Relaxed structures from a DFT study of Cu substituting for Al at the Σ11 (113)[1-10] symmetric tilt grain boundary in L12 Al3Sc

They can include metastable forms and reference structures, such as a clean host or a free molecule. Learned potentials proposed many of the starting structures, and made any amorphous part.

A periodic cell (Al131CuSc44), relaxed in r2SCAN with the first 24 atoms held:
176
Lattice="11.5587 0 0 -2.8897 9.5839 0 0 0 27.6791" pbc="T T T"
Al 4.335 4.705 0
Al 10.114 4.705 0
Sc 1.445 4.833 0
Sc 7.224 4.833 0
Al 0.033 9.565 0
Al 2.856 9.565 0
Al 5.812 9.565 0
Al 8.636 9.565 0
Al -0.01 2.573 1.354
Al 2.9 2.573 1.354
Al 5.769 2.573 1.354
Al 8.679 2.573 1.354
Al 1.445 7.404 1.386
Al 7.224 7.404 1.386
Sc -1.445 7.397 1.471
Sc 4.335 7.397 1.471
Sc -1.445 7.397 26.208
Sc 4.335 7.397 26.208
Al -0.01 2.573 26.325
Al 2.9 2.573 26.325
Al 5.769 2.573 26.325
Al 8.679 2.573 26.325
Al 1.445 7.404 26.293
Al 7.224 7.404 26.293
Sc 4.334 0.413 2.618
Sc 10.114 0.413 2.618
Al 1.445 0.466 2.562
Al 7.224 0.466 2.563
Al 0.008 5.191 2.556
Al 2.883 5.191 2.556
Al 5.788 5.191 2.556
Al 8.661 5.191 2.556
Sc 1.446 3.05 3.837
Sc 7.225 3.05 3.839
Al 4.336 3.051 3.813
Al 10.114 3.051 3.812
Al 0.003 7.846 3.856
Al 2.887 7.846 3.856
Al 5.783 7.846 3.856
Al 8.666 7.847 3.856
Sc -1.445 5.663 5.043
Sc 4.337 5.663 5.044
Al 0.003 0.878 5.074
Al 2.886 0.878 5.074
Al 5.782 0.878 5.074
Al 8.666 0.877 5.075
Al 1.445 5.67 5.055
Al 7.225 5.669 5.056
Al -0.001 3.496 6.309
Al 2.893 3.495 6.309
Al 5.778 3.494 6.312
Al 8.672 3.494 6.311
Al -1.444 8.28 6.317
Sc 1.444 8.287 6.312
Al 4.336 8.279 6.318
Sc 7.225 8.284 6.315
Sc 1.446 1.315 7.543
Al 4.331 1.32 7.543
Sc 7.225 1.311 7.544
Al 10.118 1.319 7.544
Al -0.002 6.101 7.538
Al 2.892 6.101 7.538
Al 5.777 6.099 7.542
Al 8.672 6.098 7.541
Al 1.445 3.935 8.775
Sc 4.331 3.932 8.805
Al 7.224 3.923 8.799
Sc 10.117 3.932 8.804
Al 0 8.722 8.782
Al 2.888 8.716 8.778
Al 5.782 8.715 8.779
Al 8.671 8.72 8.784
Al 5.773 1.749 10.003
Al 8.677 1.75 10.004
Al 0.035 1.765 10.036
Al 2.856 1.765 10.038
Al -1.441 6.534 10.036
Sc 1.444 6.546 10.006
Al 4.33 6.534 10.041
Sc 7.225 6.543 10.01
Sc -1.444 9.161 11.222
Sc 4.335 9.176 11.226
Al 0.038 4.366 11.297
Al 2.853 4.368 11.298
Al 5.78 4.396 11.293
Al 8.67 4.394 11.291
Al 1.437 9.136 11.285
Al 7.232 9.134 11.285
Cu 1.447 2.286 12.283
Sc 4.325 2.199 12.398
Sc 10.128 2.196 12.398
Al 7.227 2.186 12.451
Al -0.01 7.01 12.48
Al 2.896 7.014 12.482
Al 5.774 7.017 12.487
Al 8.679 7.012 12.485
Al 0.034 0.03 13.812
Al 2.851 0.035 13.809
Al 5.814 0.023 13.839
Al 8.632 0.019 13.839
Sc 1.443 4.79 13.832
Sc 7.226 4.758 13.839
Al -1.441 4.889 13.833
Al 4.33 4.891 13.833
Al 1.439 2.149 14.983
Al 7.218 2.18 15.22
Al -0.011 7.022 15.186
Al 2.898 7.016 15.189
Al 5.769 7.014 15.191
Al 8.675 7.019 15.189
Sc 4.337 2.184 15.31
Sc 10.1 2.185 15.31
Al 0.016 4.384 16.368
Al 2.87 4.384 16.37
Al 5.786 4.396 16.387
Al 8.658 4.399 16.388
Al 1.439 9.12 16.392
Al 7.225 9.12 16.392
Sc -1.447 9.182 16.438
Sc 4.332 9.174 16.453
Al -1.445 6.538 17.633
Al 4.331 6.533 17.638
Al 0.009 1.746 17.664
Al 2.876 1.744 17.666
Al 5.781 1.741 17.689
Al 8.662 1.741 17.689
Sc 1.444 6.532 17.664
Sc 7.221 6.538 17.671
Al 1.443 3.922 18.883
Sc 4.328 3.923 18.866
Al 7.222 3.919 18.884
Sc 10.117 3.925 18.865
Al -0.002 8.709 18.896
Al 2.884 8.708 18.901
Al 5.779 8.708 18.902
Al 8.668 8.71 18.896
Sc 1.444 1.307 20.13
Al 4.331 1.311 20.14
Sc 7.223 1.304 20.142
Al 10.115 1.312 20.139
Al -0.003 6.093 20.134
Al 2.889 6.092 20.136
Al 5.774 6.091 20.136
Al 8.671 6.092 20.136
Al -0.003 3.49 21.366
Al 2.89 3.489 21.367
Al 5.775 3.489 21.366
Al 8.671 3.489 21.367
Al -1.446 8.272 21.358
Sc 1.443 8.276 21.368
Al 4.333 8.27 21.362
Sc 7.222 8.275 21.366
Al 0.003 0.873 22.603
Al 2.885 0.873 22.603
Al 5.781 0.872 22.606
Al 8.667 0.873 22.606
Sc -1.445 5.658 22.632
Al 1.444 5.664 22.623
Sc 4.333 5.658 22.633
Al 7.224 5.663 22.623
Sc 1.444 3.047 23.839
Sc 7.223 3.046 23.839
Al 0.001 7.843 23.822
Al 2.886 7.841 23.824
Al 5.781 7.842 23.823
Al 8.667 7.842 23.822
Al 4.333 3.047 23.865
Al 10.113 3.047 23.865
Sc 4.334 0.41 25.06
Sc 10.114 0.411 25.06
Al 1.444 0.465 25.118
Al 7.224 0.465 25.119
Al 0.007 5.188 25.122
Al 2.88 5.19 25.123
Al 5.787 5.188 25.122
Al 8.66 5.19 25.122

A periodic cell (Al131CuSc44), relaxed in r2SCAN with the first 24 atoms held:
176
Lattice="11.5587 0 0 -2.8897 9.5839 0 0 0 27.6791" pbc="T T T"
Al 4.335 4.705 0
Al 10.114 4.705 0
Sc 1.445 4.833 0
Sc 7.224 4.833 0
Al 0.033 9.565 0
Al 2.856 9.565 0
Al 5.812 9.565 0
Al 8.636 9.565 0
Al -0.01 2.573 1.354
Al 2.9 2.573 1.354
Al 5.769 2.573 1.354
Al 8.679 2.573 1.354
Al 1.445 7.404 1.386
Al 7.224 7.404 1.386
Sc -1.445 7.397 1.471
Sc 4.335 7.397 1.471
Sc -1.445 7.397 26.208
Sc 4.335 7.397 26.208
Al -0.01 2.573 26.325
Al 2.9 2.573 26.325
Al 5.769 2.573 26.325
Al 8.679 2.573 26.325
Al 1.445 7.404 26.293
Al 7.224 7.404 26.293
Sc 4.334 0.411 2.618
Sc 10.113 0.411 2.616
Al 1.445 0.465 2.56
Al 7.224 0.465 2.559
Al 0.008 5.189 2.555
Al 2.884 5.189 2.555
Al 5.787 5.189 2.556
Al 8.662 5.189 2.556
Sc 1.446 3.046 3.836
Al 4.335 3.047 3.814
Sc 7.225 3.046 3.835
Al 10.114 3.048 3.813
Al 0.001 7.844 3.856
Al 2.89 7.844 3.857
Al 5.782 7.844 3.857
Al 8.666 7.845 3.858
Sc -1.444 5.66 5.043
Sc 4.335 5.658 5.045
Al 0.003 0.871 5.072
Al 2.884 0.871 5.073
Al 5.784 0.872 5.072
Al 8.666 0.871 5.072
Al 1.446 5.665 5.052
Al 7.225 5.666 5.053
Al 0 3.491 6.308
Al 2.89 3.489 6.308
Al 5.781 3.489 6.307
Al 8.671 3.49 6.307
Al -1.449 8.271 6.328
Sc 1.445 8.277 6.309
Al 4.34 8.271 6.328
Sc 7.225 8.279 6.322
Sc 1.439 1.304 7.541
Al 4.335 1.313 7.528
Sc 7.231 1.303 7.54
Al 10.114 1.321 7.517
Al -0.001 6.091 7.539
Al 2.89 6.093 7.539
Al 5.781 6.092 7.537
Al 8.671 6.091 7.537
Al 1.44 3.913 8.797
Sc 4.336 3.931 8.801
Al 7.23 3.906 8.792
Sc 10.113 3.925 8.802
Al 0 8.714 8.774
Al 2.891 8.715 8.775
Al 5.811 8.722 8.822
Al 8.641 8.721 8.822
Al -0.025 1.704 10.005
Al 2.886 1.746 9.987
Al 5.785 1.745 9.984
Al 8.696 1.704 10.007
Al -1.453 6.546 10.033
Sc 1.444 6.542 10.006
Al 4.343 6.549 10.033
Sc 7.225 6.515 9.985
Cu 7.224 9.103 11.234
Sc -1.421 9.182 11.222
Sc 4.313 9.182 11.223
Al 0.008 4.393 11.281
Al 2.882 4.402 11.281
Al 5.788 4.409 11.284
Al 8.662 4.401 11.283
Al 1.446 9.127 11.279
Al 1.444 2.187 12.434
Sc 4.338 2.2 12.367
Al 7.232 2.189 12.434
Sc 10.115 2.199 12.381
Al 5.818 7.086 12.448
Al 8.63 7.085 12.448
Al -0.016 7.019 12.481
Al 2.908 7.02 12.481
Al 0.023 0.02 13.8
Al 2.851 0.029 13.831
Al 5.817 0.03 13.832
Al 8.646 0.019 13.798
Sc 1.445 4.763 13.829
Sc 7.225 4.768 13.827
Al -1.45 4.897 13.826
Al 4.341 4.899 13.827
Al 1.439 2.18 15.206
Al 7.22 2.185 15.206
Al -0.01 7.017 15.185
Al 2.897 7.018 15.187
Al 5.77 7.021 15.167
Al 8.678 7.019 15.167
Sc 4.329 2.195 15.305
Sc 10.109 2.19 15.299
Al 0.007 4.398 16.382
Al 2.878 4.402 16.384
Al 5.788 4.403 16.379
Al 8.66 4.404 16.38
Al 1.443 9.125 16.386
Al 7.222 9.121 16.376
Sc -1.447 9.178 16.447
Sc 4.334 9.18 16.447
Al -1.447 6.543 17.64
Al 4.335 6.543 17.639
Al 0.001 1.747 17.681
Al 2.884 1.746 17.684
Al 5.78 1.748 17.683
Al 8.665 1.747 17.681
Sc 1.443 6.543 17.669
Sc 7.224 6.544 17.667
Al 1.443 3.925 18.883
Sc 4.334 3.931 18.871
Al 7.223 3.926 18.882
Sc 10.112 3.931 18.871
Al 0.001 8.716 18.9
Al 2.885 8.717 18.899
Al 5.781 8.716 18.898
Al 8.664 8.716 18.899
Sc 1.444 1.311 20.138
Al 4.333 1.318 20.146
Sc 7.224 1.311 20.138
Al 10.113 1.318 20.146
Al -0.003 6.097 20.137
Al 2.89 6.097 20.138
Al 5.777 6.097 20.137
Al 8.669 6.097 20.138
Al -0.003 3.494 21.369
Al 2.89 3.494 21.369
Al 5.777 3.495 21.368
Al 8.67 3.495 21.369
Al -1.446 8.275 21.36
Sc 1.444 8.282 21.369
Al 4.333 8.275 21.36
Sc 7.223 8.282 21.368
Al 0.002 0.876 22.606
Al 2.886 0.876 22.606
Al 5.782 0.876 22.606
Al 8.666 0.877 22.607
Sc -1.446 5.662 22.634
Al 1.444 5.667 22.625
Sc 4.333 5.662 22.633
Al 7.223 5.667 22.625
Sc 1.444 3.048 23.841
Sc 7.223 3.048 23.841
Al 0.001 7.845 23.824
Al 2.887 7.845 23.824
Al 5.781 7.846 23.823
Al 8.666 7.844 23.823
Al 10.113 3.05 23.866
Al 4.334 3.05 23.867
Sc 4.335 0.412 25.06
Sc 10.114 0.412 25.061
Al 1.445 0.467 25.12
Al 7.224 0.466 25.119
Al 0.008 5.189 25.123
Al 2.881 5.191 25.123
Al 5.787 5.189 25.122
Al 8.659 5.191 25.123

A slab (Al131CuSc44), relaxed in r2SCAN with the first 24 atoms held:
176
Lattice="11.5587 0 0 -2.8897 9.5839 0 0 0 39.16" pbc="T T F"
Sc -1.445 7.403 18.724
Sc 4.334 7.403 18.724
Al -0.007 2.579 18.839
Al 2.896 2.579 18.839
Al 5.773 2.579 18.839
Al 8.675 2.579 18.839
Al 1.444 7.412 18.81
Al 7.224 7.412 18.81
Al 4.334 4.71 20.189
Al 10.114 4.71 20.189
Sc 1.444 4.84 20.193
Sc 7.224 4.84 20.193
Al 0.034 9.574 20.193
Al 2.855 9.574 20.193
Al 5.814 9.574 20.193
Al 8.635 9.574 20.193
Al -0.008 2.581 21.546
Al 2.897 2.581 21.546
Al 5.772 2.581 21.546
Al 8.677 2.581 21.546
Al 1.444 7.412 21.581
Al 7.224 7.412 21.581
Sc -1.445 7.401 21.663
Sc 4.334 7.401 21.663
Sc 1.447 4.729 6.496
Sc 7.226 4.729 6.496
Al -1.443 4.983 6.55
Al 4.337 4.983 6.549
Al 0.082 9.556 6.59
Al 2.81 9.557 6.589
Al 5.862 9.556 6.59
Al 8.589 9.557 6.589
Al 1.446 2.104 7.559
Al 7.225 2.104 7.559
Al 0.027 6.992 7.623
Al 2.866 6.992 7.622
Al 5.806 6.992 7.623
Al 8.645 6.992 7.622
Sc 4.336 2.245 7.658
Sc 10.115 2.245 7.658
Al 0 4.364 8.935
Al 2.892 4.365 8.937
Al 5.78 4.364 8.935
Al 8.671 4.365 8.937
Sc -1.443 9.122 8.988
Sc 4.336 9.122 8.988
Al 1.446 9.155 8.992
Al 7.226 9.155 8.992
Al 2.879 1.759 10.149
Al 8.658 1.759 10.149
Al -1.444 6.513 10.123
Al 4.336 6.513 10.123
Al 0.013 1.759 10.15
Al 5.793 1.759 10.15
Sc 1.446 6.52 10.216
Sc 7.225 6.52 10.216
Al 1.446 3.928 11.433
Sc 4.336 3.929 11.42
Al 7.225 3.928 11.433
Sc 10.115 3.929 11.42
Al -0.004 8.706 11.428
Al 2.897 8.706 11.428
Al 5.775 8.706 11.428
Al 8.677 8.706 11.428
Sc 1.446 1.319 12.644
Al 4.335 1.313 12.64
Sc 7.225 1.319 12.645
Al 10.115 1.313 12.64
Al -0.005 6.099 12.665
Al 2.897 6.099 12.666
Al 5.775 6.099 12.666
Al 8.676 6.099 12.666
Al -0.003 3.492 13.894
Al 2.894 3.491 13.894
Al 5.776 3.492 13.894
Al 8.674 3.491 13.894
Al -1.444 8.284 13.896
Sc 1.445 8.288 13.885
Al 4.335 8.284 13.896
Sc 7.225 8.287 13.885
Al 0.002 0.883 15.119
Al 2.888 0.883 15.119
Al 5.781 0.883 15.119
Al 8.667 0.883 15.119
Al 1.445 5.67 15.141
Al 7.225 5.67 15.141
Sc -1.444 5.663 15.162
Sc 4.335 5.663 15.162
Al 0.002 7.85 16.343
Al 2.887 7.85 16.342
Al 5.782 7.85 16.343
Al 8.666 7.85 16.343
Sc 1.445 3.052 16.358
Al 4.335 3.052 16.385
Sc 7.224 3.052 16.358
Al 10.114 3.052 16.385
Sc 4.334 0.419 17.576
Sc 10.113 0.419 17.575
Al 1.445 0.47 17.634
Al 7.224 0.471 17.634
Al 0.01 5.196 17.64
Al 2.88 5.197 17.641
Al 5.789 5.196 17.64
Al 8.66 5.196 17.641
Al 0.008 5.196 22.747
Al 2.879 5.197 22.745
Al 5.788 5.196 22.746
Al 8.659 5.198 22.747
Sc 4.334 0.421 22.806
Sc 10.114 0.421 22.806
Al 1.444 0.47 22.754
Al 7.224 0.471 22.754
Sc 1.445 3.052 24.02
Al 4.335 3.053 24.008
Sc 7.224 3.053 24.023
Al 10.114 3.052 24.009
Al 0 7.857 24.049
Al 2.889 7.857 24.049
Al 8.667 7.857 24.05
Al 5.78 7.857 24.05
Sc -1.448 5.669 25.234
Al 1.444 5.675 25.222
Sc 4.335 5.669 25.231
Al 7.222 5.674 25.232
Al 0.001 0.88 25.264
Al 2.885 0.88 25.263
Al 5.783 0.881 25.265
Al 8.665 0.881 25.264
Al 0.005 3.491 26.491
Al 2.887 3.492 26.493
Al 5.785 3.495 26.496
Al 8.664 3.492 26.494
Al -1.449 8.282 26.518
Sc 1.444 8.291 26.509
Al 4.335 8.28 26.521
Sc 7.222 8.291 26.512
Sc 1.444 1.317 27.742
Al 4.334 1.321 27.724
Al 10.114 1.32 27.718
Al 0.001 6.088 27.704
Al 2.891 6.091 27.708
Al 5.783 6.092 27.727
Al 8.654 6.087 27.722
Sc 7.226 1.316 27.751
Sc 4.331 3.915 28.947
Sc 10.119 3.913 28.943
Al 1.447 3.895 29.032
Al 7.225 3.905 29.035
Al 0.009 8.739 28.998
Al 2.882 8.732 28.998
Al 5.795 8.73 29.013
Al 8.652 8.732 29.011
Al -1.443 6.549 30.14
Sc 1.433 6.511 30.119
Al -0.001 1.75 30.222
Al 2.888 1.766 30.23
Al 5.785 1.766 30.226
Al 8.677 1.756 30.229
Al 4.322 6.543 30.15
Sc 7.224 6.511 30.19
Al -0.008 4.387 31.547
Al 5.775 4.374 31.54
Al 8.697 4.378 31.548
Al 1.463 9.087 31.538
Sc -1.451 9.223 31.49
Sc 4.343 9.232 31.5
Al 2.928 4.439 31.587
Al 7.216 9.046 31.629
Cu 2.914 6.999 32.263
Al 8.818 6.923 32.549
Al -0.009 6.952 32.508
Al 1.456 2.38 32.602
Al 7.238 2.362 32.611
Al 5.523 6.894 32.569
Sc 4.338 2.13 32.665
Sc 10.127 2.113 32.666

A slab (Al131CuSc44), relaxed in r2SCAN with the first 24 atoms held:
176
Lattice="11.5587 0 0 -2.8897 9.5839 0 0 0 39.16" pbc="T T F"
Sc -1.445 7.403 18.724
Sc 4.334 7.403 18.724
Al -0.007 2.579 18.839
Al 2.896 2.579 18.839
Al 5.773 2.579 18.839
Al 8.675 2.579 18.839
Al 1.444 7.412 18.81
Al 7.224 7.412 18.81
Al 4.334 4.71 20.189
Al 10.114 4.71 20.189
Sc 1.444 4.84 20.193
Sc 7.224 4.84 20.193
Al 0.034 9.574 20.193
Al 2.855 9.574 20.193
Al 5.814 9.574 20.193
Al 8.635 9.574 20.193
Al -0.008 2.581 21.546
Al 2.897 2.581 21.546
Al 5.772 2.581 21.546
Al 8.677 2.581 21.546
Al 1.444 7.412 21.581
Al 7.224 7.412 21.581
Sc -1.445 7.401 21.663
Sc 4.334 7.401 21.663
Sc 1.444 4.729 6.495
Sc 7.224 4.729 6.495
Al -1.445 4.984 6.549
Al 4.334 4.984 6.549
Al 0.081 9.556 6.59
Al 2.808 9.557 6.589
Al 5.86 9.556 6.59
Al 8.587 9.557 6.589
Al 1.444 2.105 7.559
Al 7.223 2.104 7.559
Al 0.025 6.992 7.623
Al 2.864 6.992 7.622
Al 5.804 6.992 7.622
Al 8.643 6.992 7.622
Sc 4.334 2.245 7.658
Sc 10.113 2.245 7.658
Al -0.001 4.364 8.935
Al 2.89 4.365 8.937
Al 5.778 4.364 8.935
Al 8.669 4.365 8.937
Sc -1.445 9.122 8.988
Sc 4.334 9.122 8.987
Al 1.444 9.155 8.992
Al 7.224 9.155 8.992
Al 2.877 1.759 10.149
Al 8.656 1.759 10.149
Al -1.445 6.513 10.122
Al 4.334 6.513 10.122
Al 0.012 1.759 10.15
Al 5.791 1.759 10.15
Sc 1.444 6.52 10.216
Sc 7.224 6.52 10.216
Al 1.445 3.928 11.432
Sc 4.334 3.929 11.419
Al 7.224 3.928 11.432
Sc 10.114 3.929 11.419
Al -0.006 8.706 11.428
Al 2.896 8.706 11.428
Al 5.774 8.706 11.428
Al 8.675 8.706 11.428
Sc 1.444 1.319 12.644
Al 4.334 1.313 12.64
Sc 7.224 1.319 12.644
Al 10.114 1.313 12.64
Al -0.006 6.099 12.665
Al 2.895 6.099 12.665
Al 5.773 6.099 12.665
Al 8.675 6.099 12.665
Al -0.004 3.492 13.894
Al 2.893 3.491 13.894
Al 5.775 3.492 13.894
Al 8.672 3.491 13.893
Al -1.445 8.283 13.895
Sc 1.444 8.288 13.885
Al 4.334 8.284 13.896
Sc 7.224 8.287 13.885
Al 0.001 0.883 15.119
Al 2.887 0.883 15.119
Al 5.78 0.883 15.119
Al 8.666 0.883 15.119
Al 1.445 5.67 15.14
Al 7.224 5.67 15.14
Sc -1.445 5.663 15.163
Sc 4.334 5.663 15.162
Al 0.002 7.85 16.342
Al 2.886 7.85 16.342
Al 5.781 7.85 16.343
Al 8.666 7.85 16.342
Sc 1.444 3.052 16.357
Al 4.334 3.052 16.385
Sc 7.224 3.052 16.358
Al 10.114 3.052 16.385
Sc 4.334 0.419 17.576
Sc 10.113 0.419 17.576
Al 1.444 0.471 17.635
Al 7.224 0.47 17.634
Al 0.01 5.196 17.64
Al 2.879 5.197 17.641
Al 5.789 5.196 17.64
Al 8.659 5.196 17.641
Al 0.01 5.197 22.747
Al 2.879 5.197 22.746
Al 5.789 5.197 22.746
Al 8.658 5.197 22.747
Sc 4.334 0.42 22.805
Sc 10.115 0.42 22.805
Al 1.445 0.469 22.756
Al 7.224 0.47 22.755
Sc 1.446 3.052 24.024
Al 4.335 3.052 24.009
Sc 7.223 3.052 24.022
Al 10.114 3.051 24.008
Al 2.887 7.854 24.05
Al 5.781 7.854 24.048
Al 0.001 7.855 24.052
Al 8.666 7.854 24.051
Sc -1.445 5.665 25.232
Al 1.45 5.674 25.236
Sc 4.334 5.668 25.23
Al 7.218 5.672 25.235
Al 0.001 0.875 25.263
Al 2.888 0.876 25.265
Al 5.783 0.876 25.266
Al 8.664 0.876 25.264
Al 0.002 3.486 26.488
Al 2.887 3.497 26.499
Al 5.784 3.495 26.5
Al 8.663 3.483 26.489
Al -1.445 8.278 26.518
Sc 1.452 8.286 26.515
Al 4.334 8.278 26.508
Sc 7.216 8.286 26.514
Sc 1.444 1.314 27.737
Al 4.339 1.309 27.723
Sc 7.224 1.299 27.749
Al 10.108 1.309 27.724
Al 0.013 6.083 27.709
Al 8.654 6.081 27.706
Al 2.923 6.103 27.763
Al 5.747 6.102 27.762
Sc 4.333 3.904 28.944
Sc 10.112 3.909 28.932
Al 1.446 3.901 29.022
Al 7.22 3.899 29.021
Al 0.019 8.732 28.996
Al 2.912 8.676 29.041
Al 5.758 8.677 29.037
Al 8.648 8.731 28.995
Cu 4.337 6.59 30.037
Al -1.447 6.546 30.122
Al -0.003 1.754 30.212
Al 2.887 1.755 30.212
Al 5.778 1.754 30.212
Al 8.671 1.754 30.213
Sc 1.419 6.5 30.154
Sc 7.248 6.502 30.151
Al -0.028 4.377 31.531
Al 2.92 4.392 31.497
Al 5.736 4.405 31.496
Al 8.7 4.386 31.528
Sc -1.445 9.222 31.473
Sc 4.336 9.28 31.527
Al 1.449 9.078 31.578
Al 7.221 9.08 31.567
Al 3.028 6.933 32.392
Al 5.657 6.943 32.403
Al -0.101 6.944 32.513
Al 8.76 6.951 32.515
Sc 4.336 2.134 32.644
Al 1.446 2.371 32.589
Al 7.218 2.405 32.596
Sc 10.107 2.117 32.654

A slab (Al131CuSc44), relaxed in r2SCAN with the first 24 atoms held:
176
Lattice="11.5587 0 0 -2.8897 9.5839 0 0 0 39.16" pbc="T T F"
Sc -1.445 7.403 18.724
Sc 4.334 7.403 18.724
Al -0.007 2.579 18.839
Al 2.896 2.579 18.839
Al 5.773 2.579 18.839
Al 8.675 2.579 18.839
Al 1.444 7.412 18.81
Al 7.224 7.412 18.81
Al 4.334 4.71 20.189
Al 10.114 4.71 20.189
Sc 1.444 4.84 20.193
Sc 7.224 4.84 20.193
Al 0.034 9.574 20.193
Al 2.855 9.574 20.193
Al 5.814 9.574 20.193
Al 8.635 9.574 20.193
Al -0.008 2.581 21.546
Al 2.897 2.581 21.546
Al 5.772 2.581 21.546
Al 8.677 2.581 21.546
Al 1.444 7.412 21.581
Al 7.224 7.412 21.581
Sc -1.445 7.401 21.663
Sc 4.334 7.401 21.663
Sc 1.466 4.75 6.525
Sc 7.204 4.752 6.525
Al -1.444 4.979 6.536
Al 5.691 0.016 6.581
Al 8.755 0.002 6.584
Al 0.087 9.579 6.591
Al 8.588 9.568 6.593
Cu 4.334 5.128 7.17
Al 1.444 2.115 7.555
Al 7.227 2.117 7.556
Al 0.02 6.997 7.622
Al 8.651 6.995 7.624
Al 2.835 7.054 7.572
Al 5.836 7.051 7.58
Sc 4.332 2.252 7.7
Sc 10.118 2.254 7.659
Al -0.003 4.373 8.934
Al 8.675 4.372 8.935
Al 2.828 4.318 8.975
Al 5.839 4.316 8.972
Sc -1.444 9.13 8.983
Sc 4.335 9.136 8.983
Al 1.447 9.164 8.986
Al 7.223 9.163 8.99
Al 0.017 1.765 10.149
Al 8.657 1.763 10.149
Al -1.444 6.518 10.118
Al 4.335 6.51 10.097
Al 2.877 1.754 10.16
Al 5.791 1.753 10.161
Sc 1.443 6.528 10.214
Sc 7.228 6.523 10.216
Al 1.441 3.932 11.446
Sc 4.336 3.93 11.426
Al 7.229 3.93 11.447
Sc 10.114 3.929 11.417
Al -0.006 8.703 11.427
Al 2.901 8.704 11.428
Al 5.773 8.708 11.425
Al 8.675 8.707 11.424
Sc 1.444 1.315 12.644
Al 4.336 1.315 12.643
Sc 7.226 1.316 12.646
Al 10.114 1.314 12.64
Al -0.006 6.098 12.665
Al 2.897 6.102 12.667
Al 5.775 6.102 12.667
Al 8.676 6.099 12.665
Al -0.006 3.488 13.895
Al 2.895 3.488 13.894
Al 5.776 3.489 13.895
Al 8.675 3.489 13.896
Al -1.445 8.283 13.896
Sc 1.447 8.287 13.882
Al 4.335 8.284 13.896
Sc 7.223 8.287 13.882
Al 0 0.882 15.119
Al 2.888 0.881 15.12
Al 5.782 0.882 15.121
Al 8.668 0.883 15.121
Al 1.446 5.671 15.141
Al 7.224 5.67 15.14
Sc -1.444 5.663 15.163
Sc 4.335 5.663 15.159
Al 0.003 7.849 16.342
Al 8.665 7.849 16.343
Al 2.887 7.85 16.342
Al 5.782 7.85 16.343
Sc 1.445 3.051 16.358
Al 4.335 3.053 16.387
Sc 7.225 3.051 16.359
Al 10.114 3.052 16.388
Sc 4.334 0.419 17.576
Sc 10.114 0.418 17.576
Al 1.445 0.47 17.632
Al 7.224 0.47 17.635
Al 0.01 5.196 17.639
Al 2.881 5.196 17.64
Al 5.788 5.197 17.639
Al 8.659 5.197 17.64
Al 0.009 5.197 22.746
Al 2.88 5.197 22.746
Al 5.789 5.197 22.746
Al 8.659 5.197 22.746
Sc 4.335 0.42 22.807
Sc 10.114 0.42 22.807
Al 1.445 0.47 22.754
Al 7.224 0.47 22.754
Sc 1.445 3.051 24.02
Al 4.335 3.053 24.006
Sc 7.224 3.052 24.02
Al 10.114 3.053 24.006
Al 2.888 7.854 24.05
Al 0.001 7.854 24.051
Al 5.78 7.854 24.05
Al 8.667 7.854 24.05
Sc -1.445 5.668 25.232
Al 1.445 5.674 25.228
Sc 4.335 5.668 25.232
Al 7.224 5.674 25.228
Al 0.004 0.88 25.263
Al 2.886 0.88 25.263
Al 5.783 0.88 25.263
Al 8.665 0.88 25.263
Al 0.005 3.494 26.49
Al 2.885 3.494 26.49
Al 5.785 3.494 26.489
Al 8.665 3.494 26.49
Al -1.444 8.279 26.523
Sc 1.445 8.291 26.511
Al 4.335 8.279 26.522
Sc 7.224 8.291 26.511
Sc 1.445 1.319 27.739
Al 4.335 1.32 27.719
Sc 7.224 1.319 27.739
Al 10.114 1.32 27.719
Al 0.008 6.089 27.718
Al 2.884 6.089 27.717
Al 5.787 6.09 27.718
Al 8.663 6.089 27.717
Sc 4.334 3.909 28.936
Sc 10.114 3.909 28.937
Al 1.445 3.903 29.03
Al 7.224 3.903 29.03
Al 0.012 8.73 29.002
Al 2.877 8.731 29.004
Al 5.792 8.73 29.002
Al 8.657 8.73 29.004
Al 0 1.754 30.218
Al 2.889 1.754 30.219
Al 5.779 1.754 30.218
Al 8.669 1.754 30.219
Al -1.444 6.541 30.157
Sc 1.445 6.51 30.167
Al 4.335 6.541 30.157
Sc 7.224 6.51 30.168
Al -0.024 4.381 31.531
Al 2.914 4.381 31.531
Al 5.755 4.38 31.531
Al 8.694 4.381 31.531
Sc -1.445 9.216 31.492
Sc 4.335 9.216 31.492
Al 1.445 9.075 31.6
Al 7.224 9.075 31.6
Al 1.445 2.371 32.603
Al 7.225 2.371 32.603
Al -0.083 6.944 32.563
Al 2.973 6.944 32.56
Al 5.695 6.944 32.563
Al 8.753 6.943 32.561
Sc 4.335 2.118 32.66
Sc 10.114 2.118 32.66
